Relaxed surfaces of Si7GeAs6 (C2/m)

Miller indices refer to the conventional cell with roughly a = 45.4 Å, b = 3.7 Å, c = 8.0 Å, beta = 92.7°. A slab's termination, or an adsorbate's site, needn't be the most stable one. Unless it was free, the lattice is the bulk crystal's, which may come from another functional.

A (201) slab (24 As, 4 Ge and 28 Si atoms), relaxed in r2SCAN:
56
Lattice="3.7079 0 0 1.854 24.5716 0 0 0 26.462" pbc="T T F"
Ge 3.703 0.992 7.136
As 3.704 14.588 7.111
As 3.703 22.046 7.302
As 1.849 4.29 7.405
As 1.849 17.967 7.513
Si 3.703 24.359 7.828
As 1.85 11.319 7.97
As 3.705 7.484 8.167
Si 3.703 3.079 8.288
Si 1.85 13.666 8.301
Si 3.703 16.659 8.274
Si 1.849 21.639 8.771
Si 1.851 6.142 8.87
Si 1.849 19.401 9.443
Si 3.704 11.039 9.472
Si 3.703 8.802 10.158
Si 3.703 24.258 10.189
Si 3.702 2.846 10.635
Si 1.849 13.783 10.634
Si 3.703 16.779 10.608
As 1.849 22.888 10.834
As 3.703 19.126 10.945
Si 1.851 6.073 11.227
As 3.703 12.48 11.402
As 1.848 1.64 11.49
As 1.849 8.431 11.638
As 1.849 15.856 11.792
Ge 3.706 4.838 12.018
Ge 3.71 4.159 14.444
As 3.713 17.712 14.67
As 1.858 0.566 14.824
As 1.86 7.357 14.972
As 1.859 21.089 15.06
Si 1.857 2.924 15.235
As 1.859 14.443 15.517
As 3.713 10.68 15.628
Si 3.714 6.151 15.827
Si 3.713 19.785 15.828
Si 1.859 16.789 15.854
Si 3.712 0.195 16.304
Si 1.859 9.311 16.273
Si 3.713 14.168 17.019
Si 1.858 22.529 16.99
Si 1.856 2.855 17.592
Si 3.713 11.93 17.691
Si 3.713 5.918 18.174
Si 1.858 16.91 18.188
Si 3.712 19.902 18.161
As 3.711 1.513 18.295
As 3.712 22.25 18.491
Si 1.859 9.21 18.634
As 3.713 15.602 18.949
As 1.859 4.707 19.057
As 1.859 11.523 19.16
Ge 3.713 8.005 19.326
As 1.858 18.981 19.351
